Relaxed surfaces of InVMg2N4 (I-42m)

Miller indices refer to the conventional cell with roughly a = 4.7 Å, c = 9.3 Å. A slab's termination, or an adsorbate's site, needn't be the most stable one. Unless it was free, the lattice is the bulk crystal's, which may come from another functional.

A (112) slab (4 In, 8 Mg, 16 N and 4 V atoms), relaxed in r2SCAN+rVV10 with the first 12 atoms held:
32
Lattice="5.6872 0 0 0 6.6384 0 0 0 25.0947" pbc="T T F"
In 1.813 0 10.609
Mg 4.656 1.66 10.609
V 1.813 3.319 10.609
Mg 4.656 4.979 10.609
N 1.847 3.319 12.424
N 4.681 1.454 12.671
N 4.681 5.185 12.671
N 1.607 0 12.758
V 5.563 0 13.305
Mg 2.719 1.66 13.305
In 5.563 3.319 13.305
Mg 2.719 4.979 13.305
N 2.938 1.474 7.305
N 2.938 5.164 7.305
N 5.497 0 7.459
V 3.824 0 7.889
Mg 1.045 1.433 7.936
In 3.506 3.319 7.942
Mg 1.045 5.205 7.936
N 3.781 0 9.776
N 0.925 1.879 9.935
N 0.925 4.76 9.935
N 3.539 3.319 10.1
N 5.612 0 15.166
N 2.686 1.789 15.385
N 5.441 3.319 15.406
N 2.686 4.85 15.385
In 3.584 0 15.815
Mg 0.77 1.71 15.89
Mg 0.77 4.928 15.89
V 3.654 3.319 16.044
N 3.766 3.319 17.635

A (102) slab (7 In, 14 Mg, 28 N and 7 V atoms), relaxed in r2SCAN+rVV10:
56
Lattice="4.6941 0 0 0 13.1699 0 0 0 24.737" pbc="T T F"
N 3.398 1.767 7.256
Mg 4.573 3.287 7.535
N 3.762 5.176 7.469
V 0.037 6.605 7.471
N 3.77 8.001 7.533
In 4.451 0.08 7.562
Mg 4.572 9.857 7.638
N 3.368 11.425 7.62
N 1.11 6.613 8.911
Mg 2.333 1.615 8.986
N 1.313 9.955 9.033
In 2.353 4.877 9.093
Mg 2.37 8.213 9.069
V 2.331 11.48 9.051
N 1.303 12.974 9.068
N 1.038 3.213 9.222
N 3.368 11.535 10.577
N 3.66 1.759 10.659
V 0.007 3.235 10.729
Mg 0.031 6.543 10.713
Mg 0.004 13.12 10.71
N 3.69 4.747 10.774
In 0.012 9.855 10.764
N 3.404 8.128 10.869
N 1.031 3.264 12.224
N 1.349 6.657 12.298
In 2.358 1.566 12.369
Mg 2.362 4.849 12.369
V 2.377 8.151 12.369
N 1.349 9.645 12.439
Mg 2.362 11.453 12.368
N 1.031 13.038 12.513
N 3.404 8.173 13.868
Mg 0.004 3.182 14.027
In 0.012 6.446 13.973
Mg 0.031 9.758 14.024
N 3.69 11.554 13.963
V 0.007 13.066 14.008
N 3.66 1.372 14.078
N 3.368 4.766 14.16
N 1.038 13.088 15.516
In 2.353 11.425 15.644
N 1.303 3.328 15.669
V 2.331 4.821 15.686
N 1.313 6.346 15.704
Mg 2.37 8.089 15.668
Mg 2.333 1.517 15.751
N 1.11 9.688 15.826
N 3.368 4.877 17.117
Mg 4.572 6.445 17.099
In 4.451 3.051 17.175
N 3.77 8.3 17.204
Mg 4.573 13.014 17.202
V 0.037 9.696 17.266
N 3.762 11.125 17.268
N 3.398 1.364 17.481

A (114) slab (6 In, 12 Mg, 24 N and 6 V atoms), relaxed in r2SCAN+rVV10 with the first 21 atoms held:
48
Lattice="6.6384 0 0 3.3192 8.0868 0 0 0 26.7076" pbc="T T F"
Mg 4.979 5.318 11.071
Mg 8.298 5.318 11.071
N 5.185 7.379 11.127
N 8.092 7.379 11.127
N 6.638 2.064 11.846
In 3.319 7.999 12.019
V 6.638 7.999 12.019
N 3.319 1.727 12.081
Mg 1.66 2.594 12.967
Mg 4.979 2.594 12.967
N 4.773 4.654 13.022
N 8.504 4.654 13.022
N 6.638 7.426 13.741
V 3.319 5.275 13.914
In 6.638 5.275 13.914
N 3.319 7.089 13.976
N 1.454 1.929 14.918
N 5.185 1.929 14.918
Mg 4.979 7.956 14.862
Mg 8.298 7.956 14.862
N 3.319 4.702 15.637
N 4.873 5.45 7.196
N 8.404 5.45 7.196
In 6.638 6.619 7.341
V 3.319 5.919 7.972
Mg 5.101 4.005 8.479
Mg 8.176 4.005 8.479
N 3.319 7.522 8.463
Mg 1.69 0.107 9.145
Mg 4.949 0.107 9.145
N 1.487 2.12 9.242
N 5.152 2.12 9.242
N 3.319 4.749 9.726
N 6.638 4.402 10.035
In 3.319 2.619 10.205
V 6.638 2.606 10.152
In 3.319 2.551 15.638
V 6.638 2.546 15.875
N 6.638 4.441 15.915
Mg 4.996 5.3 16.628
Mg 8.281 5.3 16.628
N 5.165 7.306 16.853
N 8.112 7.306 16.853
N 6.638 1.937 17.424
N 3.319 1.655 17.712
V 6.638 7.762 17.668
In 3.319 7.99 18.143
N 3.319 1.322 18.844

A (101) slab (6 In, 12 Mg, 24 N and 6 V atoms), relaxed in r2SCAN+rVV10 with the first 18 atoms held:
48
Lattice="5.6872 0 0 -1.8128 8.5514 0 0 0 27.114" pbc="T T F"
In 3.75 0.878 11.465
In 0 5.153 11.465
N 2.868 2.726 12.148
N -0.882 7.001 12.148
Mg 0.906 2.166 12.511
Mg 2.844 6.442 12.511
N -0.206 3.799 13.133
N 1.731 8.075 13.133
V 3.75 3.454 13.557
V 0 7.73 13.557
N 0.93 0.707 13.981
N 2.868 4.983 13.981
Mg 4.656 0.467 14.603
Mg 0.906 4.743 14.603
N 3.784 2.31 14.966
N 0.034 6.586 14.966
In 1.813 1.755 15.649
In 3.75 6.031 15.649
In 5.373 0.104 7.787
N 4.764 1.988 7.805
N 1.18 6.227 8.023
Mg -0.617 5.504 8.386
Mg 2.896 1.574 8.496
N 3.855 7.043 8.91
N 1.636 2.967 9.025
V 1.969 6.819 9.344
V 0.008 2.619 9.352
N 1.126 8.48 9.689
N 4.765 4.112 9.818
Mg 2.797 3.927 10.417
Mg -0.787 8.136 10.434
N 0.036 1.388 10.736
N 1.933 5.731 10.816
N 0.921 3.575 16.313
N 2.873 7.863 16.382
Mg 0.868 7.427 16.634
Mg 4.686 3.007 16.76
N 3.575 4.684 17.315
N 1.592 0.466 17.364
V 1.792 4.345 17.733
V 5.543 0.098 17.822
N 0.798 5.955 18.124
N 4.574 1.457 18.169
Mg 2.617 1.646 18.663
Mg -1.048 5.631 18.699
N 1.842 3.404 19.096
N 3.909 7.447 19.32
In 2.017 6.852 19.415

A (213) slab (6 In, 12 Mg, 24 N and 6 V atoms), relaxed in r2SCAN+rVV10 with the first 19 atoms held:
48
Lattice="5.6872 0 0 1.9372 10.316 0 0 0 24.6578" pbc="T T F"
Mg 6.594 7.306 10.44
N 0.93 0.558 10.749
In 3.75 8.908 10.874
N 3.544 1.938 11.213
Mg 4.656 0.194 11.307
N 0.93 3.365 11.509
V 1.813 1.796 11.741
N 3.784 5.23 11.758
Mg 4.656 3.397 12.174
N 6.618 6.966 12.483
In 1.813 4.999 12.608
N 3.544 8.346 12.948
Mg 4.656 6.601 13.042
N 6.618 9.772 13.243
N 1.847 1.321 13.493
V 1.813 8.203 13.475
Mg 4.656 9.805 13.909
N 4.681 3.058 14.218
In 5.563 1.091 14.343
N 4.725 8.345 7.107
In 5.382 6.579 7.723
N 7.329 9.744 7.825
Mg 2.876 8.247 7.886
N 2.869 0.788 8.151
V 5.673 9.596 8.22
N 5.742 2.689 8.539
Mg 0.886 0.901 8.567
In 3.759 2.484 9.041
N 2.926 4.486 9.066
Mg 0.982 4.086 9.552
N 5.534 5.778 9.561
N 2.854 7.281 9.71
V 3.713 5.678 10.012
N 5.705 9.078 10.056
N 1.655 4.428 14.664
Mg 2.754 2.697 14.813
N 4.629 5.953 15.017
V 5.574 4.317 15.242
N 1.89 7.711 15.304
Mg 2.71 5.857 15.505
In 5.583 7.507 15.94
N 4.628 9.377 15.998
Mg 2.667 9.224 16.363
N 5.302 0.559 16.499
N 2.627 1.779 16.732
V 3.539 0.389 16.899
N 5.651 3.947 16.861
Mg 0.685 2.164 17.186
